Relaxed structures from a DFT study of Bi on Al's site in Al2O3 (R-3c)

They can include metastable forms and reference structures, such as a clean host or a free molecule. Learned potentials proposed many of the starting structures, and made any amorphous part.

A periodic cell (Al151BiO228), relaxed in r2SCAN:
380
Lattice="4.7594 8.2436 12.996 -4.7594 8.2436 -12.996 -11.8986 6.8697 8.664" pbc="T T T"
Al -4.759 8.243 -11.081
Al -7.16 9.605 -10.577
O -4.03 6.984 -9.763
O -4.033 9.504 -9.763
Al -9.518 10.991 -8.903
Al -4.758 8.242 -8.428
O -3.111 5.61 -7.586
O -3.109 8.134 -7.591
O -5.488 9.726 -7.592
O -8.053 10.989 -7.583
O -3.303 10.987 -7.586
O -10.239 12.248 -7.582
Al -7.134 9.613 -6.742
Al -2.382 6.874 -6.262
Al -9.505 10.983 -6.259
Al -4.761 10.987 -6.262
O -4.031 6.762 -5.421
O -6.405 8.353 -5.421
O -8.588 9.611 -5.418
O -3.84 9.615 -5.421
O -6.409 10.876 -5.42
O -8.786 12.473 -5.42
O -4.039 12.47 -5.425
O -10.958 13.745 -5.414
Al -2.382 4.135 -4.583
Al -4.758 8.243 -4.577
Al -11.841 12.34 -4.575
Al -7.143 12.358 -4.578
Al -2.391 12.359 -4.582
Al -4.763 5.499 -4.093
Al -7.138 9.614 -4.094
Al -2.381 9.615 -4.093
Al -14.231 13.665 -4.081
Al -9.512 13.745 -4.093
Al -4.783 13.734 -4.101
O -3.116 5.392 -3.252
O -5.49 6.983 -3.252
O -8.057 8.242 -3.252
O -3.303 8.244 -3.253
O -5.489 9.505 -3.253
O -7.871 11.097 -3.253
O -3.114 11.094 -3.252
O -10.428 12.362 -3.251
O -5.691 12.36 -3.252
O -7.874 13.623 -3.253
O -3.138 13.6 -3.263
O -15.023 15.216 -3.318
O -10.242 9.499 -3.247
O -12.608 13.619 -3.243
O -10.247 15.226 -3.25
Al -7.139 6.873 -2.408
Al -2.383 6.874 -2.41
Al -9.518 10.983 -2.406
Al -4.765 10.988 -2.41
Al -11.892 15.111 -2.404
Al -7.152 15.106 -2.409
Al -2.39 4.129 -1.928
Al -4.764 8.243 -1.928
Al -11.896 12.358 -1.921
Al -7.152 12.356 -1.93
Al -2.384 12.354 -1.928
O -1.448 2.744 -1.094
O -4.039 4.019 -1.082
O -1.666 5.619 -1.081
O -3.845 6.875 -1.083
O -6.412 8.134 -1.086
O -1.656 8.135 -1.086
O -8.79 9.727 -1.085
O -4.035 9.721 -1.083
O -10.975 10.988 -1.082
O -6.223 10.986 -1.087
O -1.463 10.984 -1.081
O -13.542 12.247 -1.073
O -8.797 12.249 -1.085
O -4.037 12.235 -1.082
O -6.449 13.836 -1.08
O -11.172 13.851 -1.083
O -1.655 13.862 -1.094
O -3.956 15.032 -1.109
O -13.366 15.116 -1.1
O -8.611 15.114 -1.084
O -11.172 16.377 -1.083
Al -4.765 5.504 -0.244
Al -7.143 9.616 -0.244
Al -2.387 9.614 -0.243
Al -14.274 13.737 -0.247
Al -9.523 13.737 -0.243
Al -4.812 13.701 -0.244
Al 0.041 2.825 0.25
Al -7.141 6.872 0.24
Al -2.391 6.874 0.24
Al 0.008 10.949 0.242
Al -9.52 10.991 0.241
Al -4.761 10.979 0.24
Al -11.898 15.116 0.242
Al -7.153 15.115 0.243
Al -2.469 15.109 0.25
O -0.907 1.364 1.013
O -0.729 15.019 1.013
O -3.129 2.647 1.085
O -5.498 4.242 1.084
O -0.732 4.253 1.089
O -3.306 5.498 1.084
O -5.49 6.761 1.082
O -0.735 6.769 1.082
O -7.867 8.358 1.077
O -3.113 8.355 1.084
O -10.439 9.619 1.081
O -5.682 9.615 1.083
O -0.925 9.607 1.088
O -12.626 10.881 1.081
O -7.87 10.881 1.08
O -3.111 10.876 1.084
O -10.251 12.478 1.08
O -5.499 12.465 1.081
O -0.729 12.455 1.086
O -12.822 13.744 1.075
O -8.069 13.739 1.084
O -3.319 13.726 1.089
O -10.251 15.003 1.082
O -5.51 14.994 1.095
O -12.629 16.596 1.082
O -7.879 16.6 1.083
O -3.15 16.606 1.138
O -10.443 17.862 1.081
Al -2.382 4.128 1.928
Al -9.517 8.245 1.919
Al -4.761 8.243 1.925
Al 0.003 8.242 1.931
Al -11.902 12.366 1.918
Al -7.148 12.364 1.925
Al -2.386 12.358 1.928
Al -14.279 16.486 1.922
Al -9.525 16.488 1.924
Al -4.792 16.485 1.941
Al -4.759 5.497 2.406
Al 0.004 5.499 2.412
Al -11.898 9.617 2.412
Al -7.136 9.619 2.405
Al -2.38 9.614 2.41
Al -9.52 13.742 2.405
Al -4.766 13.738 2.411
Al 0.021 13.724 2.421
Al -11.902 17.862 2.407
Al -7.149 17.866 2.408
O -1.648 2.849 3.231
O -3.835 4.121 3.248
O -6.403 5.383 3.245
O -1.651 5.383 3.249
O -8.767 6.985 3.228
O -4.029 6.981 3.247
O -10.966 8.244 3.241
O -6.212 8.246 3.248
O -8.781 9.512 3.244
O -4.029 9.507 3.25
O -11.17 11.11 3.245
O -6.408 11.104 3.247
O -1.651 11.102 3.249
O -13.358 12.376 3.239
O -8.595 12.369 3.243
O -3.836 12.365 3.249
O -11.173 13.636 3.242
O -1.644 13.632 3.233
O -13.551 15.226 3.245
O -8.791 15.225 3.248
O -10.979 16.489 3.245
O -1.454 16.484 3.233
O -13.554 17.746 3.246
O -8.794 17.748 3.246
O -11.171 19.339 3.246
O 0.923 4.13 3.259
O 0.727 6.982 3.253
O -1.459 8.242 3.251
O 0.728 9.502 3.251
O 0.923 12.352 3.266
O -6.412 13.627 3.251
O -4.039 15.219 3.259
O -6.225 16.49 3.252
O -4.04 17.753 3.264
Al 0 2.75 4.084
Al -7.128 6.868 4.083
Al -2.381 6.869 4.09
Al -9.513 11 4.086
Al -4.759 10.992 4.09
Al 0 10.984 4.096
Al -11.899 15.121 4.086
Al -7.141 15.113 4.092
Al -2.381 15.11 4.085
Al -9.517 19.23 4.088
Al -2.381 4.122 4.573
Al -9.501 8.248 4.558
Al -4.755 8.246 4.574
Al -0.001 8.241 4.577
Al -11.891 12.387 4.562
Al -7.133 12.37 4.574
Al -2.378 12.362 4.574
Al -9.515 16.485 4.573
Al -4.757 16.485 4.58
Al -11.906 20.594 4.559
O -10.361 6.814 5.339
O -0.732 4.006 5.407
O -7.83 5.599 5.403
O -3.108 5.606 5.412
O 1.649 5.608 5.413
O -5.671 6.872 5.414
O -0.923 6.867 5.414
O -7.857 8.138 5.416
O -3.107 8.132 5.413
O 1.648 8.133 5.415
O -5.481 9.733 5.414
O -0.731 9.728 5.413
O -10.226 9.761 5.39
O -12.831 11.03 5.401
O -8.047 11.005 5.416
O -3.297 10.991 5.415
O 1.454 10.989 5.416
O -10.236 12.277 5.399
O -5.48 12.258 5.412
O -0.731 12.255 5.415
O -12.628 13.858 5.413
O -7.863 13.854 5.415
O -3.102 13.85 5.41
O -10.44 15.117 5.409
O -5.677 15.113 5.416
O -0.918 15.112 5.404
O -12.629 16.376 5.412
O -7.863 16.373 5.414
O -3.101 16.374 5.41
O -10.243 17.959 5.417
O -5.481 17.968 5.417
O -12.824 19.226 5.417
O -8.047 19.216 5.401
O -10.232 20.466 5.391
Al -11.877 9.712 6.223
Al -4.755 5.494 6.255
Al 0.001 5.492 6.251
Al -7.127 9.63 6.256
Al -2.378 9.616 6.257
Al -4.754 13.741 6.255
Al 0 13.74 6.254
Al -9.516 13.752 6.255
Al -11.894 17.853 6.256
Al -7.128 17.854 6.257
Al -7.128 6.875 6.737
Al -2.378 6.869 6.737
Al 2.379 6.871 6.745
Al -9.508 11.016 6.745
Al -4.746 10.999 6.739
Al -0.001 10.994 6.74
Al -11.901 15.115 6.734
Al -7.132 15.112 6.739
Al -2.376 15.113 6.736
Al -9.502 19.216 6.746
O -1.463 5.488 7.574
O -8.797 6.751 7.57
O -4.022 6.759 7.581
O 0.722 6.754 7.577
O -6.398 8.358 7.583
O -1.654 8.357 7.575
O -10.954 8.726 7.604
O -3.834 9.619 7.58
O 0.913 9.623 7.578
O -8.537 9.662 7.591
O -6.381 10.897 7.587
O -1.651 10.883 7.58
O -11.181 11.02 7.554
O -8.778 12.493 7.584
O -4.021 12.483 7.578
O 0.726 12.483 7.578
O -6.208 13.743 7.58
O -1.457 13.742 7.578
O -10.969 13.771 7.584
O -8.78 15.005 7.581
O -4.024 15.003 7.578
O -11.169 16.576 7.587
O -6.402 16.589 7.582
O -8.584 17.846 7.584
O -11.162 19.055 7.591
O -6.379 19.099 7.586
O -8.662 20.661 7.555
O -10.763 21.613 7.606
Al -4.751 8.242 8.421
Al -0.01 8.244 8.419
Al -11.907 12.426 8.42
Al -7.128 12.377 8.424
Al -2.377 12.368 8.421
Al -9.512 16.479 8.424
Al -4.754 16.485 8.422
Al -9.421 8.292 8.453
Al -11.906 20.502 8.454
Al -7.105 9.648 8.906
Al -2.386 9.621 8.906
Al 2.367 9.632 8.891
Al -9.51 13.743 8.908
Al -4.753 13.742 8.905
Al -7.133 17.849 8.908
O -0.756 6.979 9.731
O -3.306 8.244 9.746
O 1.418 8.246 9.723
O -8.042 8.255 9.749
O -0.748 9.511 9.749
O -3.112 11.108 9.745
O 1.641 11.111 9.748
O -0.926 12.371 9.745
O -7.86 13.634 9.749
O -3.107 13.633 9.746
O -5.483 15.224 9.748
O -10.22 9.537 9.803
O -5.479 9.512 9.752
O -7.854 11.116 9.755
O -10.437 12.383 9.76
O -5.673 12.373 9.75
O -10.243 15.22 9.754
O -8.055 16.481 9.751
O -10.243 17.733 9.755
O -7.852 19.332 9.76
O -10.428 20.57 9.804
Al 2.287 6.842 10.555
Al -9.502 11.019 10.607
Al -4.756 10.998 10.593
Al -0.016 10.996 10.587
Al -7.133 15.114 10.592
Al -9.502 19.208 10.607
Al -4.761 8.248 11.072
Al -0.028 8.24 11.077
Al -9.517 8.268 11.084
Al -7.13 12.372 11.075
Al -2.39 12.376 11.07
Al -9.517 16.476 11.075
Al -4.758 16.485 11.071
O -1.673 8.131 11.915
O 2.677 8.133 11.936
O -8.78 9.736 11.93
O -4.037 9.732 11.914
O 0.66 9.759 11.923
O -6.216 10.995 11.915
O -1.487 11.008 11.919
O -8.783 12.26 11.918
O -4.035 12.26 11.913
O -6.408 13.854 11.916
O -1.653 13.856 11.911
O -8.595 15.111 11.917
O -3.838 15.115 11.912
O -6.408 16.375 11.914
O -8.789 17.963 11.918
Al -7.134 9.621 12.759
Al -2.394 9.619 12.756
Al 2.288 9.677 12.784
Al -9.519 13.741 12.76
Al -4.759 13.743 12.758
Al -7.136 17.859 12.758
Al -9.517 10.992 13.246
Al -4.764 10.997 13.24
Al -0.044 11.007 13.237
Al -7.14 15.113 13.242
Al -9.52 19.232 13.246
O -0.941 9.622 14.085
O -7.866 10.879 14.08
O -3.118 10.884 14.083
O -5.491 12.479 14.079
O -8.064 13.741 14.079
O -3.303 13.741 14.075
O -5.488 15.003 14.078
O -7.867 16.6 14.078
Al -7.142 12.367 14.918
Al -2.388 12.372 14.92
Al -9.518 16.488 14.918
Al -4.764 13.743 15.408
O -1.648 11.103 16.243
O -8.608 12.345 16.225
O -3.835 12.367 16.243
O -6.419 13.622 16.238
O -8.795 15.236 16.238
O -8.804 17.769 16.224
Al -7.14 15.116 17.106
Al -2.366 12.351 17.562
O -7.959 13.812 18.335
O -7.859 16.475 18.334
Al -4.69 13.676 19.22
Bi -7.141 15.114 20.097
